Relaxed crystal structures

Cu3Cd2O5 (Cmmm), relaxed in r2SCAN:
{"group": "Cmmm", "cell": {"a": 3.85, "b": 19.101, "c": 3.134}, "sites": [["Cd", "4i", 0, 0.1006, 0], ["Cu", "2c", 0.5, 0, 0.5], ["Cu", "4j", 0, 0.3007, 0.5], ["O", "2d", 0, 0, 0.5], ["O", "4j", 0, 0.2001, 0.5], ["O", "4j", 0, 0.4001, 0.5]]}
